Relaxed point defects in MgC5N2Be12 (R-3m)

Each is one defect in a periodic cell, named by the atoms that it adds and removes. Nearby atoms may have rearranged, and its site needn't be the most stable one. Unless it was free, the lattice is the bulk crystal's, which may come from another functional.

Li in place of one Be atom (Be107C45LiMg9N18, charge -1), loosely relaxed in r2SCAN+rVV10:
180
Lattice="-4.5362 -7.857 0 4.5362 -7.857 0 1.5121 -4.365 17.5106" pbc="T T T"
C -1.511 -7.858 -0.001
C -3.024 -5.238 -0.002
Be -0.016 -13.969 0.608
Li -1.511 -11.351 0.634
Be 1.501 -11.335 0.607
Be -3.03 -8.747 0.609
Be 0.009 -8.747 0.607
Be 3.025 -8.732 0.616
Be -1.511 -6.113 0.62
Be 1.53 -6.111 0.609
Be 0.013 -3.478 0.607
Be 0.005 -15.713 1.87
Be -1.511 -13.078 1.864
Be 1.506 -13.091 1.871
Be -3.006 -10.486 1.864
Be -0.015 -10.486 1.864
Be 3.025 -10.481 1.869
Be -1.511 -7.865 1.87
Be 1.51 -7.856 1.869
Be 0.009 -5.234 1.871
C 0.002 -13.969 2.504
C 1.514 -11.349 2.506
C -3.022 -8.73 2.505
C 0.001 -8.73 2.504
C 3.026 -8.73 2.498
C -1.51 -6.111 2.502
C 1.513 -6.112 2.504
C 0.001 -3.493 2.505
C -1.51 -11.349 2.588
Be -0.014 -12.217 3.125
Be -1.51 -9.623 3.125
Be 1.507 -9.609 3.112
Be -3.023 -6.987 3.115
Be 0.001 -6.987 3.115
Be 3.025 -6.98 3.113
Be -1.511 -4.367 3.116
Be 1.528 -4.359 3.125
Be 0.007 -1.752 3.112
Be 0.003 -13.966 4.375
Be 1.512 -11.352 4.376
Be -1.51 -11.35 4.388
Be -3.02 -8.731 4.376
Be -0.001 -8.731 4.375
Be 3.026 -8.731 4.369
Be -1.51 -6.112 4.374
Be 1.512 -6.11 4.376
Be 0.003 -3.495 4.376
C 1.514 -14.843 5.009
C 0.008 -12.228 5.024
C 3.026 -12.225 5.01
C -1.511 -9.599 5.024
C 1.513 -9.606 5.008
C 4.538 -9.605 5.008
C 0 -6.986 5.01
C 3.026 -6.987 5.008
C 1.507 -4.371 5.024
Be 0.001 -15.718 5.62
Be -1.511 -13.099 5.626
Be 1.513 -13.099 5.626
Be -3.023 -10.48 5.626
Be 0.001 -10.48 5.627
Be 3.025 -10.48 5.621
Be -1.511 -7.862 5.626
Be 1.513 -7.862 5.62
Be 0.001 -5.242 5.626
Be 1.515 -14.844 6.887
Be 0.009 -12.221 6.887
Be 3.023 -12.219 6.888
Be -1.514 -9.597 6.886
Be 1.515 -9.606 6.885
Be 4.541 -9.6 6.886
Be 0.004 -6.981 6.887
Be 3.022 -6.982 6.886
Be 1.511 -4.37 6.886
N -0.004 -15.719 7.378
N -1.507 -13.103 7.382
N 1.515 -13.11 7.383
N -3.026 -10.487 7.382
N -0.002 -10.479 7.384
N 3.029 -10.48 7.379
N -1.508 -7.86 7.383
N 1.513 -7.87 7.378
N -0.006 -5.245 7.383
Mg 1.513 -11.35 8.745
Mg -3.023 -8.732 8.745
Mg 1.514 -6.112 8.746
Mg 0.001 -13.968 8.753
Mg -1.511 -11.35 8.751
Mg 0.002 -8.73 8.754
Mg 3.026 -8.731 8.752
Mg -1.51 -6.112 8.753
Mg 0.002 -3.492 8.754
N 1.514 -14.84 10.132
N 0.006 -12.212 10.132
N 3.021 -12.213 10.13
N -1.513 -9.594 10.133
N 1.515 -9.601 10.132
N 4.542 -9.593 10.133
N 0.007 -6.976 10.13
N 3.023 -6.976 10.132
N 1.516 -4.363 10.13
Be -0.003 -15.714 10.627
Be -1.507 -13.095 10.623
Be 1.512 -13.101 10.623
Be -3.023 -10.481 10.623
Be -0.002 -10.476 10.625
Be 3.028 -10.476 10.623
Be -1.508 -7.858 10.624
Be 1.513 -7.863 10.624
Be -0.002 -5.238 10.624
Be 1.513 -14.839 11.887
Be 0.002 -12.219 11.888
Be 3.026 -12.219 11.883
Be -1.511 -9.599 11.888
Be 1.514 -9.6 11.888
Be 4.538 -9.599 11.888
Be 0.002 -6.981 11.884
Be 3.027 -6.982 11.887
Be 1.514 -4.362 11.884
C 0.002 -15.712 12.503
C -1.511 -13.093 12.498
C 1.514 -13.093 12.498
C -3.022 -10.474 12.499
C 0.002 -10.474 12.503
C 3.025 -10.475 12.498
C -1.51 -7.856 12.499
C 1.513 -7.856 12.499
C 0.001 -5.237 12.491
Be 1.512 -16.587 13.138
Be 0.001 -13.969 13.137
Be 3.027 -13.967 13.131
Be 4.537 -11.351 13.13
Be -1.511 -11.349 13.136
Be 1.514 -11.349 13.136
Be 0.001 -8.73 13.136
Be 3.026 -8.73 13.137
Be 1.511 -6.11 13.131
Be 1.51 -18.33 14.389
Be 0.002 -15.712 14.401
Be 3.023 -15.71 14.389
Be -1.512 -13.097 14.389
Be 1.515 -13.097 14.389
Be 4.538 -13.094 14.379
Be 0.002 -10.474 14.398
Be 3.029 -10.473 14.389
Be 1.516 -7.853 14.39
C 1.515 -16.588 15.002
C 0.001 -13.966 15.001
C 3.031 -13.966 14.989
C -1.513 -11.35 15.006
C 1.515 -11.35 15.006
C 4.537 -11.355 14.988
C 0.001 -8.728 15.006
C 3.024 -8.732 15.002
C 1.508 -6.108 14.989
Be 1.521 -14.837 15.649
Be 0.002 -12.229 15.641
Be 3.029 -12.225 15.631
Be -1.518 -9.599 15.643
Be 1.52 -9.599 15.643
Be 0.001 -6.981 15.631
Be 3.018 -6.981 15.65
Be 1.509 -4.367 15.631
Be 4.538 -9.611 15.65
Be 1.489 -16.575 16.905
Be 0.001 -13.991 16.902
Be 3.032 -13.963 16.886
Be 4.538 -11.356 16.885
Be -1.513 -11.35 16.894
Be 1.516 -11.35 16.894
Be 0.002 -8.727 16.896
Be 3.05 -8.717 16.906
Be 1.507 -6.107 16.886
C 1.574 -14.807 17.478
C 3.026 -12.222 17.505
C 4.537 -9.674 17.478
C 1.514 -9.603 17.509
C 0.001 -6.985 17.506
C 2.965 -6.949 17.478
C 1.513 -4.367 17.505
